Relaxed structures: P4/nmm TaMoN(001) on Pnma TiB(001)

2 cells of TaMoN(001) on 1 of TiB(001), with [100] along [010]; the film is strained by −0.7% and −0.8% in the plane and +0.6% along its normal. The learned potential PET-MAD placed the film on the substrate, for up to three pairs of terminations. DFT then relaxed up to 6 Å on each side of the interface, with the rest of the substrate held and the rest of the film rigid, and the same atoms of each slab alone.

The interface (12 B, 8 Mo, 8 N, 8 Ta and 12 Ti atoms), relaxed in r2SCAN+rVV10:
48
Lattice="3.0472 0 0 0 6.1006 0 0 0 40.96" pbc="T T F"
Ti 2.284 1.151 6.533
B 0.76 2.709 6.666
Ti 2.285 4.114 7.523
B 0.761 5.915 7.779
B 2.284 0.15 8.633
Ti 0.76 1.946 8.798
Ti 0.761 4.99 9.904
B 2.284 3.22 10.034
B 0.76 2.865 10.941
Ti 2.285 1.068 11.043
Ti 2.285 4.133 12.188
B 0.762 5.917 12.29
B 2.285 0.184 13.2
Ti 0.762 1.967 13.302
B 2.285 3.242 14.503
Ti 0.762 5.074 14.491
B 0.762 2.903 15.372
Ti 2.285 1.151 15.673
Ti 2.285 4.092 16.653
B 0.762 5.925 16.917
B 2.285 0.072 17.792
Ti 0.762 1.751 18.45
B 2.285 3.25 18.647
Ti 0.762 4.763 18.899
N 0.762 1.633 20.677
Ta 2.285 3.136 20.89
N 0.762 4.73 20.872
Ta 2.285 0.19 21.007
Mo 0.762 1.67 22.893
Mo 0.762 4.707 22.939
Mo 2.285 0.137 24.419
Mo 2.285 3.176 24.43
Ta 0.762 1.655 26.277
Ta 0.762 4.705 26.277
N 2.285 0.13 26.619
N 2.285 3.18 26.619
N 0.762 1.655 28.546
N 0.762 4.705 28.546
Ta 2.285 0.13 28.887
Ta 2.285 3.18 28.887
Mo 0.756 1.652 30.727
Mo 0.756 4.702 30.727
Mo 2.281 0.126 32.223
Mo 2.281 3.176 32.223
Ta 0.76 1.649 34.065
Ta 0.76 4.699 34.065
N 2.282 0.123 34.43
N 2.282 3.174 34.43

The strained slab of P4/nmm TaMoN(001) alone (8 Mo, 8 N and 8 Ta atoms), relaxed in r2SCAN+rVV10:
24
Lattice="3.0472 0 0 0 6.1006 0 0 0 26.88" pbc="T T F"
N 0.763 1.657 6.562
N 0.763 4.707 6.562
Ta 2.287 0.132 6.948
Ta 2.287 3.182 6.948
Mo 0.763 1.657 8.769
Mo 0.763 4.708 8.769
Mo 2.287 0.132 10.288
Mo 2.287 3.183 10.288
Ta 0.763 1.658 12.136
Ta 0.763 4.708 12.136
N 2.286 0.132 12.477
N 2.286 3.183 12.477
N 0.763 1.658 14.404
N 0.763 4.708 14.404
Ta 2.286 0.133 14.745
Ta 2.286 3.183 14.745
Mo 0.757 1.655 16.585
Mo 0.757 4.705 16.585
Mo 2.282 0.129 18.081
Mo 2.282 3.179 18.081
Ta 0.761 1.652 19.923
Ta 0.761 4.702 19.923
N 2.284 0.126 20.288
N 2.284 3.176 20.288

The interface (12 B, 8 Mo, 8 N, 8 Ta and 12 Ti atoms), relaxed in r2SCAN+rVV10:
48
Lattice="3.0472 0 0 0 6.1006 0 0 0 43.2" pbc="T T F"
Ti 2.283 4.271 7.528
B 0.761 5.835 7.806
B 2.284 0.202 8.48
Ti 0.761 1.95 8.639
B 2.284 3.222 9.9
Ti 0.76 4.994 9.855
B 0.761 2.857 10.808
Ti 2.285 1.078 10.92
Ti 2.286 4.133 12.085
B 0.762 5.918 12.192
B 2.285 0.184 13.091
Ti 0.762 1.967 13.193
Ti 0.762 5.018 14.356
B 2.285 3.234 14.457
B 0.762 2.87 15.36
Ti 2.285 1.084 15.476
Ti 2.285 4.16 16.628
B 0.762 5.917 16.773
B 2.285 0.183 17.681
Ti 0.762 1.973 17.686
B 2.285 3.256 18.907
Ti 0.762 5.028 18.966
B 0.762 2.865 19.729
Ti 2.285 1.228 20.03
N 2.286 1.26 22.031
N 2.286 4.321 22.06
Ta 0.762 2.86 22.152
Ta 0.762 5.782 22.201
Mo 2.286 1.276 24.138
Mo 2.286 4.315 24.212
Mo 0.762 2.792 25.664
Mo 0.762 5.854 25.657
Ta 2.286 1.274 27.517
Ta 2.286 4.324 27.517
N 0.762 2.799 27.858
N 0.762 5.85 27.858
N 2.286 1.274 29.786
N 2.286 4.324 29.786
Ta 0.762 2.799 30.126
Ta 0.762 5.85 30.126
Mo 2.28 1.271 31.966
Mo 2.28 4.321 31.966
Mo 0.758 2.796 33.462
Mo 0.758 5.846 33.462
Ta 2.284 1.268 35.304
Ta 2.284 4.319 35.304
N 0.759 2.793 35.67
N 0.759 5.843 35.67

The slab of Pnma TiB(001) alone (12 B and 12 Ti atoms), relaxed in r2SCAN+rVV10:
24
Lattice="3.0472 0 0 0 6.1006 0 0 0 25.6" pbc="T T F"
Ti 2.283 4.271 6.555
B 0.761 5.835 6.833
B 2.284 0.202 7.507
Ti 0.761 1.95 7.666
B 2.284 3.222 8.927
Ti 0.76 4.994 8.882
B 0.761 2.857 9.835
Ti 2.285 1.078 9.947
Ti 2.286 4.133 11.112
B 0.762 5.918 11.219
B 2.285 0.184 12.118
Ti 0.762 1.967 12.22
Ti 0.762 5.018 13.383
B 2.285 3.234 13.485
B 0.762 2.869 14.383
Ti 2.285 1.08 14.5
Ti 2.286 4.136 15.677
B 0.762 5.914 15.788
B 2.285 0.184 16.705
Ti 0.762 1.95 16.695
Ti 0.762 4.994 17.937
B 2.285 3.219 18.045
B 0.762 2.743 18.747
Ti 2.285 1.21 19.089

The interface (12 B, 8 Mo, 8 N, 8 Ta and 12 Ti atoms), relaxed in r2SCAN+rVV10:
48
Lattice="3.0472 0 0 0 6.1006 0 0 0 43.2" pbc="T T F"
Ti 2.28 1.105 7.495
Ti 2.283 4.132 8.503
B 0.757 5.927 8.603
B 2.283 0.151 9.539
Ti 0.761 1.974 9.628
Ti 0.76 4.988 10.761
B 2.284 3.221 10.913
B 0.76 2.857 11.814
Ti 2.285 1.068 11.903
Ti 2.285 4.133 13.054
B 0.762 5.917 13.155
B 2.285 0.184 14.066
Ti 0.762 1.967 14.167
Ti 0.762 5.017 15.334
B 2.285 3.239 15.42
B 0.762 2.87 16.34
Ti 2.285 1.096 16.417
Ti 2.286 4.121 17.611
B 0.762 5.904 17.677
B 2.285 0.162 18.509
Ti 0.762 1.935 18.72
B 2.285 3.347 19.888
Ti 0.762 5.13 19.89
B 0.761 2.947 20.656
N 0.763 5.569 21.965
N 0.763 2.385 22.072
Ta 2.286 4.014 22.241
Ta 2.286 0.908 22.35
Mo 0.762 2.528 24.213
Mo 0.762 5.553 24.178
Mo 2.285 0.987 25.712
Mo 2.285 4.043 25.725
Ta 0.763 2.515 27.567
Ta 0.763 5.566 27.567
N 2.286 0.99 27.908
N 2.286 4.04 27.908
N 0.763 2.515 29.836
N 0.763 5.566 29.836
Ta 2.286 0.99 30.176
Ta 2.286 4.04 30.176
Mo 0.757 2.512 32.016
Mo 0.757 5.562 32.016
Mo 2.282 0.987 33.512
Mo 2.282 4.037 33.512
Ta 0.761 2.509 35.354
Ta 0.761 5.56 35.354
N 2.284 0.984 35.72
N 2.284 4.034 35.72
